Relaxed surfaces of SrPtBi2 (P4/nmm)

Miller indices refer to the conventional cell with roughly a = 4.7 Å, c = 10.3 Å. A slab's termination, or an adsorbate's site, needn't be the most stable one. Unless it was free, the lattice is the bulk crystal's, which may come from another functional.

A (101) slab (8 Bi, 4 Pt and 4 Sr atoms), relaxed in r2SCAN with the first 6 atoms held:
16
Lattice="4.7419 0 0 0 11.2965 0 0 0 23.0686" pbc="T T F"
Bi 3.556 2.165 10.458
Pt 1.185 7.813 10.458
Bi 3.556 9.124 11.065
Bi 1.185 5.507 12.004
Bi 1.185 1.17 12.61
Pt 3.556 6.818 12.61
Bi 1.185 7.748 7.585
Pt 3.556 8.687 8.459
Bi 1.185 3.025 8.611
Sr 1.185 10.948 9.054
Sr 3.556 5.633 9.347
Sr 1.185 8.999 13.722
Sr 3.556 3.683 14.014
Bi 3.556 0.309 14.457
Pt 1.185 5.944 14.61
Bi 3.556 6.884 15.484

A (101) slab (8 Bi, 4 Pt and 4 Sr atoms), relaxed in r2SCAN with the first 8 atoms held:
16
Lattice="4.7419 0 0 0 11.2965 0 0 0 23.0686" pbc="T T F"
Bi 1.185 7.748 6.335
Pt 3.556 8.687 7.209
Bi 1.185 3.025 7.361
Sr 1.185 10.948 7.804
Sr 3.556 5.633 8.097
Bi 3.556 2.165 9.208
Pt 1.185 7.813 9.208
Bi 3.556 9.124 9.815
Bi 1.185 5.463 10.586
Bi 1.185 0.928 11.544
Pt 3.556 6.554 11.584
Sr 1.185 8.806 12.483
Sr 3.556 3.511 12.696
Pt 1.185 5.794 13.263
Bi 3.556 0.145 13.387
Bi 3.556 6.594 14.35

A (101) slab with H added as an adsorbate (16 Bi, 1 H, 8 Pt and 8 Sr atoms), relaxed in r2SCAN with the first 16 atoms held:
33
Lattice="9.4837 0 0 0 11.2965 0 0 0 23.0686" pbc="T T F"
Bi 1.185 7.748 6.335
Bi 5.927 7.748 6.335
Pt 3.556 8.687 7.209
Pt 8.298 8.687 7.209
Bi 1.185 3.025 7.361
Bi 5.927 3.025 7.361
Sr 1.185 10.948 7.804
Sr 5.927 10.948 7.804
Sr 3.556 5.633 8.097
Sr 8.298 5.633 8.097
Bi 3.556 2.165 9.208
Bi 8.298 2.165 9.208
Pt 1.185 7.813 9.208
Pt 5.927 7.813 9.208
Bi 3.556 9.124 9.815
Bi 8.298 9.124 9.815
Bi 5.782 5.42 10.558
Bi 1.103 5.521 10.716
Pt 8.086 6.82 11.358
Bi 1.159 0.82 11.527
Bi 5.945 0.88 11.566
Pt 3.473 6.207 11.842
Sr 1.272 8.703 12.479
Sr 5.809 8.801 12.477
Sr 8.333 3.487 12.618
Sr 3.612 3.315 12.805
Pt 6.06 5.844 13.221
Bi 3.523 0.006 13.358
Bi 8.308 0.088 13.402
Pt 1.379 5.403 13.529
Bi 8.449 6.69 14.102
H 0.642 4.415 14.544
Bi 3.786 6.416 14.552

A (101) slab with CO added as an adsorbate (16 Bi, 1 C, 1 O, 8 Pt and 8 Sr atoms), relaxed in r2SCAN with the first 16 atoms held:
34
Lattice="9.4837 0 0 0 11.2965 0 0 0 23.0686" pbc="T T F"
Bi 1.185 7.748 6.335
Bi 5.927 7.748 6.335
Pt 3.556 8.687 7.209
Pt 8.298 8.687 7.209
Bi 1.185 3.025 7.361
Bi 5.927 3.025 7.361
Sr 1.185 10.948 7.804
Sr 5.927 10.948 7.804
Sr 3.556 5.633 8.097
Sr 8.298 5.633 8.097
Bi 3.556 2.165 9.208
Bi 8.298 2.165 9.208
Pt 1.185 7.813 9.208
Pt 5.927 7.813 9.208
Bi 3.556 9.124 9.815
Bi 8.298 9.124 9.815
Bi 5.639 5.449 10.585
Bi 0.999 5.55 10.788
Pt 7.963 6.816 11.255
Bi 1.182 0.879 11.544
Bi 5.929 0.9 11.564
Pt 3.338 6.361 11.921
Sr 1.246 8.753 12.502
Sr 5.789 8.871 12.49
Sr 8.244 3.519 12.584
Sr 3.7 3.387 12.786
Pt 5.978 5.901 13.208
Bi 3.509 0.089 13.414
Bi 8.319 0.131 13.379
Pt 1.446 5.28 13.688
Bi 8.39 6.765 13.981
Bi 3.803 6.579 14.613
C 0.903 4.089 14.984
O 0.543 3.359 15.806

A (101) slab (16 Bi, 8 Pt and 8 Sr atoms), relaxed in r2SCAN with the first 16 atoms held:
32
Lattice="9.4837 0 0 0 11.2965 0 0 0 23.0686" pbc="T T F"
Bi 1.185 7.748 6.335
Bi 5.927 7.748 6.335
Pt 3.556 8.687 7.209
Pt 8.298 8.687 7.209
Bi 1.185 3.025 7.361
Bi 5.927 3.025 7.361
Sr 1.185 10.948 7.804
Sr 5.927 10.948 7.804
Sr 3.556 5.633 8.097
Sr 8.298 5.633 8.097
Bi 3.556 2.165 9.208
Bi 8.298 2.165 9.208
Pt 1.185 7.813 9.208
Pt 5.927 7.813 9.208
Bi 3.556 9.124 9.815
Bi 8.298 9.124 9.815
Bi 1.178 5.474 10.58
Bi 5.922 5.475 10.582
Bi 1.18 0.978 11.561
Bi 5.929 0.978 11.56
Pt 3.548 6.561 11.58
Pt 8.292 6.611 11.561
Sr 1.189 8.853 12.487
Sr 5.915 8.852 12.487
Sr 3.551 3.545 12.713
Sr 8.292 3.56 12.706
Pt 1.168 5.843 13.256
Pt 5.919 5.842 13.258
Bi 3.555 0.184 13.386
Bi 8.297 0.192 13.393
Bi 3.542 6.642 14.347
Bi 8.285 6.663 14.337
